Relaxed structures from a DFT study of the Ti vacancy on Si/Ti-terminated C49 TiSi2(001)

They can include metastable forms and reference structures, such as a clean host or a free molecule. Learned potentials proposed many of the starting structures, and made any amorphous part.

A slab (Si60Ti29), relaxed in r2SCAN with the first 45 atoms held:
89
Lattice="8.8173 6.757 0 -8.8173 6.757 0 0 0 24" pbc="T T F"
Si -3.527 3.374 6.5
Si 0 3.374 6.5
Si 3.527 3.375 6.5
Ti -5.29 5.363 6.5
Ti -1.763 5.363 6.5
Ti 1.764 5.363 6.5
Ti 5.29 5.363 6.5
Si -7.054 7.545 6.5
Si -3.527 7.545 6.5
Si 0 7.545 6.5
Si 3.527 7.545 6.5
Si 7.054 7.545 6.5
Si -1.763 10.132 6.5
Si 1.763 10.132 6.5
Ti 0 12.12 6.5
Ti 0 1.394 8.283
Si -1.764 3.382 8.283
Si 1.763 3.382 8.283
Si -7.054 5.969 8.283
Si -3.527 5.969 8.283
Si 0 5.969 8.283
Si 3.527 5.969 8.283
Si 7.054 5.969 8.283
Ti -5.29 8.151 8.283
Ti -1.764 8.151 8.283
Ti 1.764 8.151 8.283
Ti 5.29 8.151 8.283
Si -3.527 10.139 8.283
Si 0 10.139 8.283
Si 3.527 10.139 8.283
Si -3.527 3.374 10.065
Si 0 3.374 10.065
Si 3.527 3.375 10.065
Ti -5.29 5.363 10.065
Ti -1.763 5.363 10.065
Ti 1.764 5.363 10.065
Ti 5.29 5.363 10.065
Si -7.054 7.545 10.065
Si -3.527 7.545 10.065
Si 0 7.545 10.065
Si 3.527 7.545 10.065
Si 7.054 7.545 10.065
Si -1.763 10.132 10.065
Si 1.763 10.132 10.065
Ti 0 12.12 10.065
Si -7.075 5.925 11.839
Si 3.55 5.946 11.824
Si 7.055 5.945 11.839
Ti -1.763 8.124 11.838
Ti 1.753 8.135 11.848
Ti 5.296 8.147 11.831
Si 3.531 10.156 11.831
Ti 0.002 1.393 11.851
Si -1.743 3.408 11.851
Si 1.796 3.386 11.907
Si -3.542 6.041 11.879
Si 0.004 6.053 11.91
Ti -5.296 8.125 11.871
Si -3.555 10.142 11.881
Si -0.014 10.137 11.876
Si -3.519 3.406 13.612
Ti -5.301 5.391 13.621
Ti -1.818 5.393 13.625
Ti 1.818 5.409 13.598
Ti 5.321 5.387 13.61
Si -7.109 7.428 13.636
Si 3.565 7.508 13.59
Si 7.054 7.525 13.607
Si -1.802 9.998 13.556
Si 1.773 10.076 13.596
Ti -0.051 12.114 13.648
Si 0.013 3.446 13.727
Si 3.585 3.366 13.772
Si -0.077 7.518 13.794
Si -3.411 7.576 13.766
Ti -0.03 1.418 15.317
Ti -5.383 7.947 15.32
Ti 1.89 8.079 15.32
Ti 5.294 8.2 15.291
Si 3.592 10.17 15.345
Si -1.827 3.432 15.355
Si 1.773 3.389 15.463
Si -3.565 6.079 15.53
Si 3.762 6.133 15.542
Si -7.193 6.105 15.636
Si 7.042 6.284 15.628
Si 0.789 10.548 15.721
Si -1.595 10.726 15.731
Si 1.63 5.607 16.307

A slab (Si60Ti29), relaxed in r2SCAN with the first 45 atoms held:
89
Lattice="8.8173 6.757 0 -8.8173 6.757 0 0 0 24" pbc="T T F"
Si -3.527 3.374 6.5
Si 0 3.374 6.5
Si 3.527 3.375 6.5
Ti -5.29 5.363 6.5
Ti -1.763 5.363 6.5
Ti 1.764 5.363 6.5
Ti 5.29 5.363 6.5
Si -7.054 7.545 6.5
Si -3.527 7.545 6.5
Si 0 7.545 6.5
Si 3.527 7.545 6.5
Si 7.054 7.545 6.5
Si -1.763 10.132 6.5
Si 1.763 10.132 6.5
Ti 0 12.12 6.5
Ti 0 1.394 8.283
Si -1.764 3.382 8.283
Si 1.763 3.382 8.283
Si -7.054 5.969 8.283
Si -3.527 5.969 8.283
Si 0 5.969 8.283
Si 3.527 5.969 8.283
Si 7.054 5.969 8.283
Ti -5.29 8.151 8.283
Ti -1.764 8.151 8.283
Ti 1.764 8.151 8.283
Ti 5.29 8.151 8.283
Si -3.527 10.139 8.283
Si 0 10.139 8.283
Si 3.527 10.139 8.283
Si -3.527 3.374 10.065
Si 0 3.374 10.065
Si 3.527 3.375 10.065
Ti -5.29 5.363 10.065
Ti -1.763 5.363 10.065
Ti 1.764 5.363 10.065
Ti 5.29 5.363 10.065
Si -7.054 7.545 10.065
Si -3.527 7.545 10.065
Si 0 7.545 10.065
Si 3.527 7.545 10.065
Si 7.054 7.545 10.065
Si -1.763 10.132 10.065
Si 1.763 10.132 10.065
Ti 0 12.12 10.065
Ti 0.003 1.395 11.84
Si -7.067 5.942 11.848
Si 3.553 5.96 11.831
Si 7.068 5.952 11.844
Ti -1.759 8.134 11.822
Ti 5.299 8.146 11.835
Si 3.518 10.149 11.841
Si -1.757 3.403 11.856
Si 1.794 3.391 11.899
Si -0.007 6.019 11.875
Si -3.544 6.054 11.894
Ti -5.283 8.132 11.876
Ti 1.747 8.138 11.853
Si -3.532 10.145 11.867
Si -0.04 10.132 11.884
Ti -5.312 5.378 13.644
Ti -1.817 5.39 13.634
Ti 1.791 5.415 13.585
Ti 5.324 5.382 13.605
Si -7.083 7.482 13.623
Si 3.557 7.53 13.597
Si 7.07 7.534 13.61
Si -3.547 3.404 13.665
Si 0.006 3.424 13.724
Si 3.589 3.391 13.748
Si -1.836 10.01 13.725
Si 1.758 10.106 13.679
Ti -0.016 12.111 13.658
Si -0.114 7.479 13.753
Si -3.36 7.643 13.764
Ti -0.013 1.372 15.325
Ti -5.341 8.039 15.307
Ti 1.823 8.022 15.29
Ti 5.304 8.154 15.308
Si -0.036 9.851 15.317
Si -1.804 3.39 15.362
Si 1.758 3.379 15.45
Si 3.529 10.133 15.376
Si 3.711 6.098 15.503
Si -3.524 6.16 15.529
Si -6.962 6.103 15.572
Si 6.96 6.183 15.553
Si 1.596 5.58 16.309
Si -0.025 11.884 16.554

A slab (Si60Ti29), relaxed in r2SCAN with the first 45 atoms held:
89
Lattice="8.8173 6.757 0 -8.8173 6.757 0 0 0 24" pbc="T T F"
Si -3.527 3.374 6.5
Si 0 3.374 6.5
Si 3.527 3.375 6.5
Ti -5.29 5.363 6.5
Ti -1.763 5.363 6.5
Ti 1.764 5.363 6.5
Ti 5.29 5.363 6.5
Si -7.054 7.545 6.5
Si -3.527 7.545 6.5
Si 0 7.545 6.5
Si 3.527 7.545 6.5
Si 7.054 7.545 6.5
Si -1.763 10.132 6.5
Si 1.763 10.132 6.5
Ti 0 12.12 6.5
Ti 0 1.394 8.283
Si -1.764 3.382 8.283
Si 1.763 3.382 8.283
Si -7.054 5.969 8.283
Si -3.527 5.969 8.283
Si 0 5.969 8.283
Si 3.527 5.969 8.283
Si 7.054 5.969 8.283
Ti -5.29 8.151 8.283
Ti -1.764 8.151 8.283
Ti 1.764 8.151 8.283
Ti 5.29 8.151 8.283
Si -3.527 10.139 8.283
Si 0 10.139 8.283
Si 3.527 10.139 8.283
Si -3.527 3.374 10.065
Si 0 3.374 10.065
Si 3.527 3.375 10.065
Ti -5.29 5.363 10.065
Ti -1.763 5.363 10.065
Ti 1.764 5.363 10.065
Ti 5.29 5.363 10.065
Si -7.054 7.545 10.065
Si -3.527 7.545 10.065
Si 0 7.545 10.065
Si 3.527 7.545 10.065
Si 7.054 7.545 10.065
Si -1.763 10.132 10.065
Si 1.763 10.132 10.065
Ti 0 12.12 10.065
Si -1.781 3.406 11.84
Si 0.014 5.934 11.841
Si 7.049 5.936 11.841
Ti -5.283 8.137 11.827
Ti -1.771 8.123 11.85
Ti 1.77 8.148 11.841
Ti 5.284 8.156 11.833
Ti 0.013 1.386 11.855
Si 1.776 3.404 11.872
Si -7.06 6.028 11.897
Si -3.539 6.031 11.891
Si 3.541 5.953 11.853
Si -0.034 10.145 11.899
Si -3.499 10.152 11.882
Si 3.512 10.172 11.862
Si 3.561 3.264 13.553
Si -0.016 3.357 13.588
Ti -1.767 5.412 13.621
Ti 1.806 5.38 13.644
Si 0.047 7.467 13.623
Si 7.035 7.518 13.588
Si 3.533 7.554 13.615
Ti -0.028 12.16 13.645
Si -3.546 3.421 13.659
Ti -5.309 5.414 13.691
Ti 5.285 5.408 13.653
Si -6.947 7.598 13.738
Si -3.636 7.592 13.745
Si -1.826 10.092 13.75
Si 1.743 10.173 13.713
Ti -0.08 1.377 15.32
Ti -1.674 7.97 15.314
Ti 1.771 8.169 15.32
Ti 5.316 8.173 15.307
Si -1.823 3.43 15.361
Si -0.032 10.119 15.381
Si 3.545 10.145 15.381
Si 7.044 6.19 15.51
Si 0.106 6.121 15.62
Si -3.52 6.178 15.567
Si -7.098 6.275 15.605
Si 3.543 6.299 15.624
Si 0.946 3.841 15.725
Si 3.339 3.984 15.726

A slab (Si60Ti29), relaxed in r2SCAN with the first 45 atoms held:
89
Lattice="8.8173 6.757 0 -8.8173 6.757 0 0 0 24" pbc="T T F"
Si -3.527 3.374 6.5
Si 0 3.374 6.5
Si 3.527 3.375 6.5
Ti -5.29 5.363 6.5
Ti -1.763 5.363 6.5
Ti 1.764 5.363 6.5
Ti 5.29 5.363 6.5
Si -7.054 7.545 6.5
Si -3.527 7.545 6.5
Si 0 7.545 6.5
Si 3.527 7.545 6.5
Si 7.054 7.545 6.5
Si -1.763 10.132 6.5
Si 1.763 10.132 6.5
Ti 0 12.12 6.5
Ti 0 1.394 8.283
Si -1.764 3.382 8.283
Si 1.763 3.382 8.283
Si -7.054 5.969 8.283
Si -3.527 5.969 8.283
Si 0 5.969 8.283
Si 3.527 5.969 8.283
Si 7.054 5.969 8.283
Ti -5.29 8.151 8.283
Ti -1.764 8.151 8.283
Ti 1.764 8.151 8.283
Ti 5.29 8.151 8.283
Si -3.527 10.139 8.283
Si 0 10.139 8.283
Si 3.527 10.139 8.283
Si -3.527 3.374 10.065
Si 0 3.374 10.065
Si 3.527 3.375 10.065
Ti -5.29 5.363 10.065
Ti -1.763 5.363 10.065
Ti 1.764 5.363 10.065
Ti 5.29 5.363 10.065
Si -7.054 7.545 10.065
Si -3.527 7.545 10.065
Si 0 7.545 10.065
Si 3.527 7.545 10.065
Si 7.054 7.545 10.065
Si -1.763 10.132 10.065
Si 1.763 10.132 10.065
Ti 0 12.12 10.065
Si -7.076 5.939 11.849
Si 7.07 5.943 11.846
Si 3.556 5.958 11.838
Ti -1.759 8.132 11.825
Ti 5.296 8.138 11.843
Si -3.518 10.135 11.848
Si 3.522 10.151 11.843
Ti 0.005 1.395 11.861
Si -1.762 3.413 11.854
Si 1.753 3.4 11.857
Si -3.544 6.05 11.888
Si -0.005 6.056 11.902
Ti -5.294 8.133 11.865
Ti 1.759 8.132 11.851
Si -0.01 10.135 11.864
Ti 5.332 5.339 13.64
Ti -5.317 5.388 13.63
Ti -1.821 5.412 13.631
Ti 1.796 5.421 13.59
Si -7.062 7.468 13.633
Si 3.556 7.51 13.622
Si 7.054 7.521 13.61
Si -3.539 3.405 13.655
Si 3.514 3.375 13.672
Si -0.007 3.454 13.734
Si -1.77 9.996 13.749
Si 1.77 10.103 13.681
Ti -0.028 12.095 13.687
Si -3.366 7.611 13.79
Si -0.119 7.604 13.78
Ti -0.016 1.37 15.32
Ti -5.299 8.085 15.334
Ti 1.824 8.052 15.319
Ti 5.314 8.164 15.304
Si -1.82 3.416 15.372
Si 1.74 3.389 15.446
Si 0.054 9.934 15.374
Si -3.611 10.069 15.393
Si 3.553 10.147 15.378
Si -3.587 6.047 15.528
Si -7.087 6.133 15.548
Si 7.046 6.178 15.528
Si 3.763 6.074 15.55
Si 1.611 5.592 16.301

A slab (Si60Ti29), relaxed in r2SCAN with the first 45 atoms held:
89
Lattice="8.8173 6.757 0 -8.8173 6.757 0 0 0 24" pbc="T T F"
Si -3.527 3.374 6.5
Si 0 3.374 6.5
Si 3.527 3.375 6.5
Ti -5.29 5.363 6.5
Ti -1.763 5.363 6.5
Ti 1.764 5.363 6.5
Ti 5.29 5.363 6.5
Si -7.054 7.545 6.5
Si -3.527 7.545 6.5
Si 0 7.545 6.5
Si 3.527 7.545 6.5
Si 7.054 7.545 6.5
Si -1.763 10.132 6.5
Si 1.763 10.132 6.5
Ti 0 12.12 6.5
Ti 0 1.394 8.283
Si -1.764 3.382 8.283
Si 1.763 3.382 8.283
Si -7.054 5.969 8.283
Si -3.527 5.969 8.283
Si 0 5.969 8.283
Si 3.527 5.969 8.283
Si 7.054 5.969 8.283
Ti -5.29 8.151 8.283
Ti -1.764 8.151 8.283
Ti 1.764 8.151 8.283
Ti 5.29 8.151 8.283
Si -3.527 10.139 8.283
Si 0 10.139 8.283
Si 3.527 10.139 8.283
Si -3.527 3.374 10.065
Si 0 3.374 10.065
Si 3.527 3.375 10.065
Ti -5.29 5.363 10.065
Ti -1.763 5.363 10.065
Ti 1.764 5.363 10.065
Ti 5.29 5.363 10.065
Si -7.054 7.545 10.065
Si -3.527 7.545 10.065
Si 0 7.545 10.065
Si 3.527 7.545 10.065
Si 7.054 7.545 10.065
Si -1.763 10.132 10.065
Si 1.763 10.132 10.065
Ti 0 12.12 10.065
Si -7.087 5.949 11.835
Si 3.56 5.948 11.835
Si 7.054 5.934 11.839
Ti -1.763 8.127 11.826
Ti 0.003 1.392 11.854
Si -1.764 3.413 11.853
Si 1.76 3.397 11.855
Si -3.538 6.054 11.895
Si 0.011 6.054 11.895
Ti -5.297 8.133 11.864
Ti 1.77 8.134 11.864
Ti 5.288 8.149 11.854
Si -3.521 10.125 11.852
Si -0.006 10.125 11.851
Si 3.531 10.154 11.855
Ti -5.339 5.411 13.597
Ti -1.764 5.404 13.592
Ti 1.812 5.411 13.597
Si -7.085 7.475 13.627
Si 3.558 7.474 13.627
Si 7.054 7.507 13.593
Si -3.529 3.447 13.692
Si 0.002 3.447 13.692
Si 3.51 3.36 13.687
Ti 5.33 5.32 13.653
Si -1.763 9.977 13.732
Si 1.781 10.117 13.687
Ti -0.039 12.077 13.653
Si -3.404 7.57 13.8
Si -0.123 7.571 13.8
Ti -0.047 1.397 15.296
Ti -5.352 8.056 15.323
Ti 1.825 8.056 15.323
Ti 5.338 8.155 15.296
Si 1.722 3.397 15.447
Si -1.764 3.458 15.366
Si -3.572 9.942 15.365
Si 0.045 9.942 15.365
Si 3.568 10.153 15.448
Si 7.054 6.161 15.514
Si -7.282 6.084 15.565
Si 3.756 6.084 15.565
Si -5.121 5.599 16.303
Si 1.594 5.599 16.303

A slab (Si60Ti29), relaxed in r2SCAN with the first 45 atoms held:
89
Lattice="8.8173 6.757 0 -8.8173 6.757 0 0 0 24" pbc="T T F"
Si -3.527 3.374 6.5
Si 0 3.374 6.5
Si 3.527 3.375 6.5
Ti -5.29 5.363 6.5
Ti -1.763 5.363 6.5
Ti 1.764 5.363 6.5
Ti 5.29 5.363 6.5
Si -7.054 7.545 6.5
Si -3.527 7.545 6.5
Si 0 7.545 6.5
Si 3.527 7.545 6.5
Si 7.054 7.545 6.5
Si -1.763 10.132 6.5
Si 1.763 10.132 6.5
Ti 0 12.12 6.5
Ti 0 1.394 8.283
Si -1.764 3.382 8.283
Si 1.763 3.382 8.283
Si -7.054 5.969 8.283
Si -3.527 5.969 8.283
Si 0 5.969 8.283
Si 3.527 5.969 8.283
Si 7.054 5.969 8.283
Ti -5.29 8.151 8.283
Ti -1.764 8.151 8.283
Ti 1.764 8.151 8.283
Ti 5.29 8.151 8.283
Si -3.527 10.139 8.283
Si 0 10.139 8.283
Si 3.527 10.139 8.283
Si -3.527 3.374 10.065
Si 0 3.374 10.065
Si 3.527 3.375 10.065
Ti -5.29 5.363 10.065
Ti -1.763 5.363 10.065
Ti 1.764 5.363 10.065
Ti 5.29 5.363 10.065
Si -7.054 7.545 10.065
Si -3.527 7.545 10.065
Si 0 7.545 10.065
Si 3.527 7.545 10.065
Si 7.054 7.545 10.065
Si -1.763 10.132 10.065
Si 1.763 10.132 10.065
Ti 0 12.12 10.065
Si -7.075 5.925 11.839
Si 3.55 5.946 11.824
Si 7.055 5.945 11.839
Ti -1.763 8.124 11.838
Ti 1.753 8.135 11.848
Ti 5.296 8.147 11.831
Si 3.531 10.156 11.831
Ti 0.002 1.393 11.851
Si -1.743 3.408 11.851
Si 1.796 3.386 11.907
Si -3.542 6.042 11.879
Si 0.004 6.052 11.91
Ti -5.296 8.125 11.871
Si -3.555 10.142 11.881
Si -0.014 10.137 11.876
Si -3.52 3.407 13.612
Ti -5.301 5.391 13.621
Ti -1.818 5.394 13.624
Ti 1.818 5.409 13.598
Ti 5.322 5.387 13.609
Si -7.109 7.428 13.636
Si 3.565 7.508 13.59
Si 7.054 7.525 13.607
Si -1.802 9.998 13.556
Si 1.773 10.076 13.596
Ti -0.051 12.114 13.648
Si 0.013 3.446 13.727
Si 3.585 3.366 13.772
Si -0.077 7.518 13.794
Si -3.411 7.576 13.766
Ti -0.03 1.418 15.317
Ti -5.382 7.947 15.32
Ti 1.891 8.079 15.32
Ti 5.294 8.201 15.291
Si 3.592 10.17 15.345
Si -1.828 3.432 15.355
Si 1.774 3.389 15.464
Si -3.564 6.079 15.53
Si 3.763 6.132 15.542
Si -7.193 6.105 15.637
Si 7.042 6.284 15.628
Si 0.79 10.549 15.722
Si -1.594 10.726 15.731
Si 1.633 5.607 16.309

A slab (Si60Ti29), relaxed in r2SCAN with the first 45 atoms held:
89
Lattice="8.8173 6.757 0 -8.8173 6.757 0 0 0 24" pbc="T T F"
Si -3.527 3.374 6.5
Si 0 3.374 6.5
Si 3.527 3.375 6.5
Ti -5.29 5.363 6.5
Ti -1.763 5.363 6.5
Ti 1.764 5.363 6.5
Ti 5.29 5.363 6.5
Si -7.054 7.545 6.5
Si -3.527 7.545 6.5
Si 0 7.545 6.5
Si 3.527 7.545 6.5
Si 7.054 7.545 6.5
Si -1.763 10.132 6.5
Si 1.763 10.132 6.5
Ti 0 12.12 6.5
Ti 0 1.394 8.283
Si -1.764 3.382 8.283
Si 1.763 3.382 8.283
Si -7.054 5.969 8.283
Si -3.527 5.969 8.283
Si 0 5.969 8.283
Si 3.527 5.969 8.283
Si 7.054 5.969 8.283
Ti -5.29 8.151 8.283
Ti -1.764 8.151 8.283
Ti 1.764 8.151 8.283
Ti 5.29 8.151 8.283
Si -3.527 10.139 8.283
Si 0 10.139 8.283
Si 3.527 10.139 8.283
Si -3.527 3.374 10.065
Si 0 3.374 10.065
Si 3.527 3.375 10.065
Ti -5.29 5.363 10.065
Ti -1.763 5.363 10.065
Ti 1.764 5.363 10.065
Ti 5.29 5.363 10.065
Si -7.054 7.545 10.065
Si -3.527 7.545 10.065
Si 0 7.545 10.065
Si 3.527 7.545 10.065
Si 7.054 7.545 10.065
Si -1.763 10.132 10.065
Si 1.763 10.132 10.065
Ti 0 12.12 10.065
Ti -0.012 1.395 11.842
Si -1.787 3.421 11.841
Si 7.052 5.934 11.849
Ti -1.755 8.132 11.832
Ti 5.284 8.158 11.842
Si 1.763 3.402 11.863
Si -7.078 5.956 11.852
Si -3.535 6.034 11.892
Si 0.016 6.033 11.899
Si 3.551 5.962 11.854
Ti -5.275 8.124 11.864
Ti 1.759 8.135 11.858
Si -0.025 10.142 11.89
Si -3.487 10.151 11.869
Si 3.521 10.16 11.851
Si 3.565 3.319 13.502
Si -0.019 3.394 13.586
Ti -5.331 5.427 13.63
Ti 1.821 5.377 13.641
Ti 5.303 5.401 13.65
Si -7.096 7.525 13.623
Si 3.532 7.533 13.631
Si 7.033 7.53 13.596
Si -3.547 3.437 13.67
Ti -1.784 5.433 13.672
Si -1.784 10.037 13.702
Si 1.776 10.136 13.677
Ti -0.031 12.126 13.701
Si -0.115 7.542 13.812
Si -3.387 7.605 13.755
Ti -0.069 1.427 15.311
Ti -5.34 8.068 15.318
Ti 5.315 8.208 15.313
Si -1.779 3.45 15.36
Ti 1.785 8.126 15.357
Si 0.057 10.021 15.354
Si 3.554 10.181 15.385
Si -7.128 6.177 15.529
Si 7.015 6.23 15.535
Si -3.609 6.186 15.56
Si 1.109 3.721 15.672
Si 3.514 3.973 15.726
Si 0.154 6.05 15.653
Si 3.603 6.305 15.663

A slab (Si60Ti29), relaxed in r2SCAN with the first 45 atoms held:
89
Lattice="8.8173 6.757 0 -8.8173 6.757 0 0 0 24" pbc="T T F"
Si -3.527 3.374 6.5
Si 0 3.374 6.5
Si 3.527 3.375 6.5
Ti -5.29 5.363 6.5
Ti -1.763 5.363 6.5
Ti 1.764 5.363 6.5
Ti 5.29 5.363 6.5
Si -7.054 7.545 6.5
Si -3.527 7.545 6.5
Si 0 7.545 6.5
Si 3.527 7.545 6.5
Si 7.054 7.545 6.5
Si -1.763 10.132 6.5
Si 1.763 10.132 6.5
Ti 0 12.12 6.5
Ti 0 1.394 8.283
Si -1.764 3.382 8.283
Si 1.763 3.382 8.283
Si -7.054 5.969 8.283
Si -3.527 5.969 8.283
Si 0 5.969 8.283
Si 3.527 5.969 8.283
Si 7.054 5.969 8.283
Ti -5.29 8.151 8.283
Ti -1.764 8.151 8.283
Ti 1.764 8.151 8.283
Ti 5.29 8.151 8.283
Si -3.527 10.139 8.283
Si 0 10.139 8.283
Si 3.527 10.139 8.283
Si -3.527 3.374 10.065
Si 0 3.374 10.065
Si 3.527 3.375 10.065
Ti -5.29 5.363 10.065
Ti -1.763 5.363 10.065
Ti 1.764 5.363 10.065
Ti 5.29 5.363 10.065
Si -7.054 7.545 10.065
Si -3.527 7.545 10.065
Si 0 7.545 10.065
Si 3.527 7.545 10.065
Si 7.054 7.545 10.065
Si -1.763 10.132 10.065
Si 1.763 10.132 10.065
Ti 0 12.12 10.065
Si 3.552 5.953 11.849
Ti -5.315 8.129 11.751
Si -3.522 10.164 11.809
Ti 0.009 1.383 11.852
Si -1.779 3.404 11.854
Si 1.778 3.399 11.854
Si 7.065 5.941 11.854
Si -7.068 6.001 11.877
Si -3.536 6.016 11.893
Si 0.016 6.014 11.892
Ti -1.79 8.13 11.871
Ti 1.753 8.127 11.878
Ti 5.299 8.143 11.855
Si 0.009 10.137 11.886
Si 3.512 10.144 11.878
Si 3.648 3.185 13.558
Si 0.016 3.377 13.6
Ti -1.758 5.389 13.643
Ti 1.835 5.354 13.627
Si 3.539 7.526 13.636
Si 7.066 7.503 13.614
Si -6.945 7.639 13.646
Si -1.782 10.187 13.585
Si -3.531 3.43 13.723
Ti -5.316 5.42 13.655
Ti 5.291 5.366 13.668
Si -3.723 7.623 13.668
Ti 0.026 12.136 13.678
Si -0.112 7.465 13.844
Si 1.713 10.139 13.784
Ti -0.021 1.383 15.313
Ti 5.348 8.151 15.318
Si -1.712 3.419 15.373
Ti 1.778 8.085 15.366
Si -0.226 9.831 15.399
Si 3.533 10.093 15.393
Si 7.078 6.144 15.53
Ti -3.059 9.214 15.51
Si -6.79 6.499 15.642
Si 1.225 3.658 15.691
Si 0.149 5.905 15.655
Si 3.585 6.291 15.657
Si 3.631 3.95 15.785
Si -4.266 6.775 15.756

A slab (Si60Ti29), relaxed in r2SCAN with the first 45 atoms held:
89
Lattice="8.8173 6.757 0 -8.8173 6.757 0 0 0 24" pbc="T T F"
Si -3.527 3.374 6.5
Si 0 3.374 6.5
Si 3.527 3.375 6.5
Ti -5.29 5.363 6.5
Ti -1.763 5.363 6.5
Ti 1.764 5.363 6.5
Ti 5.29 5.363 6.5
Si -7.054 7.545 6.5
Si -3.527 7.545 6.5
Si 0 7.545 6.5
Si 3.527 7.545 6.5
Si 7.054 7.545 6.5
Si -1.763 10.132 6.5
Si 1.763 10.132 6.5
Ti 0 12.12 6.5
Ti 0 1.394 8.283
Si -1.764 3.382 8.283
Si 1.763 3.382 8.283
Si -7.054 5.969 8.283
Si -3.527 5.969 8.283
Si 0 5.969 8.283
Si 3.527 5.969 8.283
Si 7.054 5.969 8.283
Ti -5.29 8.151 8.283
Ti -1.764 8.151 8.283
Ti 1.764 8.151 8.283
Ti 5.29 8.151 8.283
Si -3.527 10.139 8.283
Si 0 10.139 8.283
Si 3.527 10.139 8.283
Si -3.527 3.374 10.065
Si 0 3.374 10.065
Si 3.527 3.375 10.065
Ti -5.29 5.363 10.065
Ti -1.763 5.363 10.065
Ti 1.764 5.363 10.065
Ti 5.29 5.363 10.065
Si -7.054 7.545 10.065
Si -3.527 7.545 10.065
Si 0 7.545 10.065
Si 3.527 7.545 10.065
Si 7.054 7.545 10.065
Si -1.763 10.132 10.065
Si 1.763 10.132 10.065
Ti 0 12.12 10.065
Si 1.756 3.375 11.831
Si -3.514 5.996 11.849
Si 3.569 5.957 11.833
Ti 5.3 8.149 11.849
Si 3.539 10.149 11.844
Ti 0.009 1.374 11.871
Si -1.769 3.401 11.862
Si -7.078 6.025 11.871
Si 0.001 6.013 11.871
Si 7.032 5.958 11.854
Ti -5.289 8.128 11.858
Ti -1.772 8.127 11.868
Ti 1.755 8.139 11.864
Si -3.549 10.14 11.863
Si 0.012 10.145 11.856
Ti 1.819 5.365 13.517
Si -1.766 10.182 13.496
Si 3.485 3.306 13.593
Si 0.009 3.388 13.635
Ti -5.322 5.375 13.563
Ti -1.754 5.413 13.629
Si 3.56 7.529 13.613
Si 7.041 7.508 13.648
Si 1.756 10.135 13.632
Ti -0.037 12.138 13.635
Si -3.516 3.452 13.71
Ti 5.274 5.361 13.706
Si -3.728 7.35 13.765
Si -6.952 7.477 13.803
Si 0.113 7.331 13.859
Si -1.843 8.165 14.832
Ti -0.016 1.416 15.31
Ti 5.296 8.243 15.316
Si -1.733 3.469 15.367
Ti 1.917 8.223 15.374
Si 3.497 10.287 15.372
Si 1.637 3.518 15.545
Si -7.098 5.987 15.625
Si 7.043 6.223 15.639
Si 3.528 6.259 15.633
Si 0.514 10.552 15.681
Si 4.114 3.962 15.811
Si 0.815 5.854 15.846
Ti -2.069 10.497 15.919

A slab (Si60Ti29), relaxed in r2SCAN with the first 45 atoms held:
89
Lattice="8.8173 6.757 0 -8.8173 6.757 0 0 0 24" pbc="T T F"
Si -3.527 3.374 6.5
Si 0 3.374 6.5
Si 3.527 3.375 6.5
Ti -5.29 5.363 6.5
Ti -1.763 5.363 6.5
Ti 1.764 5.363 6.5
Ti 5.29 5.363 6.5
Si -7.054 7.545 6.5
Si -3.527 7.545 6.5
Si 0 7.545 6.5
Si 3.527 7.545 6.5
Si 7.054 7.545 6.5
Si -1.763 10.132 6.5
Si 1.763 10.132 6.5
Ti 0 12.12 6.5
Ti 0 1.394 8.283
Si -1.764 3.382 8.283
Si 1.763 3.382 8.283
Si -7.054 5.969 8.283
Si -3.527 5.969 8.283
Si 0 5.969 8.283
Si 3.527 5.969 8.283
Si 7.054 5.969 8.283
Ti -5.29 8.151 8.283
Ti -1.764 8.151 8.283
Ti 1.764 8.151 8.283
Ti 5.29 8.151 8.283
Si -3.527 10.139 8.283
Si 0 10.139 8.283
Si 3.527 10.139 8.283
Si -3.527 3.374 10.065
Si 0 3.374 10.065
Si 3.527 3.375 10.065
Ti -5.29 5.363 10.065
Ti -1.763 5.363 10.065
Ti 1.764 5.363 10.065
Ti 5.29 5.363 10.065
Si -7.054 7.545 10.065
Si -3.527 7.545 10.065
Si 0 7.545 10.065
Si 3.527 7.545 10.065
Si 7.054 7.545 10.065
Si -1.763 10.132 10.065
Si 1.763 10.132 10.065
Ti 0 12.12 10.065
Si -1.74 3.413 11.836
Si 7.07 5.932 11.84
Si 3.564 5.959 11.834
Ti -1.763 8.123 11.84
Ti 1.754 8.117 11.849
Ti 5.299 8.145 11.844
Ti 0.014 1.405 11.853
Si 1.767 3.404 11.857
Si -7.082 5.953 11.853
Si -3.561 6.036 11.885
Si 0.009 6.045 11.906
Ti -5.298 8.136 11.87
Si -3.498 10.133 11.883
Si -0.039 10.133 11.877
Si 3.517 10.155 11.857
Si 1.72 10.042 13.512
Si -3.523 3.39 13.564
Ti -5.353 5.364 13.645
Ti -1.813 5.411 13.607
Ti 1.837 5.435 13.605
Si -7.064 7.497 13.643
Si 3.577 7.498 13.629
Si 7.077 7.519 13.59
Si 3.518 3.384 13.685
Si 0.009 3.474 13.697
Ti 5.335 5.359 13.651
Si -1.746 10.027 13.699
Ti -0.014 12.144 13.657
Si -3.417 7.526 13.817
Si -0.102 7.539 13.783
Ti -0.042 1.456 15.319
Si -1.804 3.48 15.349
Ti 1.84 8.035 15.3
Ti 5.366 8.197 15.293
Ti -5.3 8.117 15.356
Si -3.556 10.024 15.352
Si 1.729 3.429 15.453
Si 7.091 6.218 15.529
Si -4.713 3.666 15.642
Si -3.643 5.972 15.621
Si 3.803 6.092 15.567
Si -7.14 6.303 15.684
Si 1.713 10.721 15.733
Si 1.635 5.643 16.309
